Relaxed surfaces of TaNbRe2 (Fm-3m)

Miller indices refer to the conventional cell with roughly a = 6.3 Å. A slab's termination, or an adsorbate's site, needn't be the most stable one. Unless it was free, the lattice is the bulk crystal's, which may come from another functional.

A (110) slab (7 Nb, 14 Re and 7 Ta atoms), relaxed in r2SCAN:
28
Lattice="4.5095 0 0 0 6.3773 0 0 0 28.4284" pbc="T T F"
Nb 0 3.189 7.442
Ta 0 0 7.489
Re 2.255 1.583 7.582
Re 2.255 4.794 7.582
Nb 2.255 0 9.69
Re 0 1.595 9.704
Ta 2.255 3.189 9.69
Re 0 4.782 9.704
Ta 0 0 11.962
Re 2.255 1.595 11.964
Nb 0 3.189 11.959
Re 2.255 4.782 11.964
Nb 2.255 0 14.214
Re 0 1.595 14.214
Ta 2.255 3.189 14.214
Re 0 4.782 14.214
Ta 0 0 16.466
Re 2.255 1.595 16.464
Nb 0 3.189 16.47
Re 2.255 4.782 16.464
Nb 2.255 0 18.738
Re 0 1.595 18.724
Ta 2.255 3.189 18.738
Re 0 4.782 18.724
Re 2.255 1.583 20.846
Re 2.255 4.794 20.846
Ta 0 0 20.939
Nb 0 3.189 20.987

A (111) slab (4 Nb, 8 Re and 4 Ta atoms), relaxed in r2SCAN with the first 6 atoms held:
16
Lattice="4.5095 0 0 -2.2547 3.9053 0 0 0 28.7074" pbc="T T F"
Re 0 0 12.052
Ta 0 2.604 12.973
Re 2.255 1.302 13.893
Nb 0 0 14.814
Re 0 2.604 15.734
Ta 2.255 1.302 16.655
Nb 0 2.604 7.628
Re 2.255 1.302 8.457
Ta 0 0 9.225
Re 0 2.604 10.196
Nb 2.255 1.302 11.123
Re 0 0 17.597
Nb 0 2.604 18.519
Re 2.255 1.302 19.475
Ta 0 0 20.285
Re 0 2.604 20.971

A (331) slab (14 Nb, 28 Re and 14 Ta atoms), relaxed in r2SCAN:
56
Lattice="4.5095 0 0 0 19.6563 0 0 0 25.1414" pbc="T T F"
Nb 0 3.018 7.614
Re 2.255 1.558 7.994
Re 0 11.177 8.055
Ta 0 19.622 8.244
Ta 2.255 9.743 8.313
Re 0 8.219 8.73
Re 2.255 18.144 8.675
Nb 2.255 6.692 8.897
Nb 0 16.531 8.911
Re 0 5.13 9.323
Re 2.255 15.01 9.39
Ta 2.255 3.654 9.6
Ta 0 13.421 9.599
Re 0 2.066 10.013
Re 2.255 11.907 9.972
Nb 2.255 0.523 10.373
Nb 0 10.334 10.376
Re 0 18.625 10.745
Re 2.255 8.797 10.771
Ta 0 7.234 11.126
Ta 2.255 17.08 11.089
Re 0 15.54 11.446
Re 2.255 5.721 11.465
Nb 0 4.155 11.838
Nb 2.255 13.985 11.773
Re 2.255 2.602 12.195
Re 0 12.439 12.154
Ta 0 1.035 12.571
Ta 2.255 10.863 12.571
Re 2.255 19.124 12.947
Re 0 9.286 12.987
Nb 0 17.57 13.303
Nb 2.255 7.741 13.368
Re 0 6.186 13.696
Re 2.255 16.004 13.676
Ta 0 14.492 14.015
Ta 2.255 4.646 14.053
Re 0 3.101 14.397
Re 2.255 12.929 14.371
Nb 2.255 1.546 14.769
Nb 0 11.391 14.765
Re 0 0.003 15.129
Re 2.255 9.819 15.169
Ta 0 8.304 15.542
Ta 2.255 18.071 15.541
Re 2.255 6.716 15.752
Re 0 16.596 15.819
Nb 0 5.195 16.231
Nb 2.255 15.034 16.244
Re 0 13.507 16.412
Re 2.255 3.582 16.466
Ta 2.255 11.983 16.828
Ta 0 2.103 16.897
Re 2.255 0.511 17.147
Re 0 10.548 17.086
Nb 0 18.707 17.527

A (211) slab (8 Nb, 16 Re and 8 Ta atoms), relaxed in r2SCAN:
32
Lattice="4.5095 0 0 0 11.0459 0 0 0 24.0124" pbc="T T F"
Nb 0 1.912 7.579
Ta 0 7.43 7.596
Re 0 4.655 7.672
Re 0 10.146 7.662
Ta 2.255 3.713 8.721
Nb 2.255 9.234 8.688
Re 2.255 0.989 8.761
Re 2.255 6.506 8.753
Nb 0 5.494 10.044
Ta 0 11.017 10.045
Re 0 2.729 10.057
Re 0 8.254 10.064
Nb 2.255 1.837 11.331
Re 2.255 4.591 11.328
Ta 2.255 7.364 11.33
Re 2.255 10.116 11.327
Re 0 0.93 12.685
Ta 0 3.682 12.683
Re 0 6.455 12.684
Nb 0 9.209 12.681
Re 2.255 2.792 13.949
Ta 2.255 0.029 13.968
Nb 2.255 5.552 13.968
Re 2.255 8.317 13.955
Nb 0 1.812 15.325
Re 0 4.54 15.259
Ta 0 7.333 15.291
Re 0 10.057 15.252
Re 2.255 6.391 16.341
Re 2.255 0.9 16.351
Ta 2.255 3.616 16.416
Nb 2.255 9.134 16.434
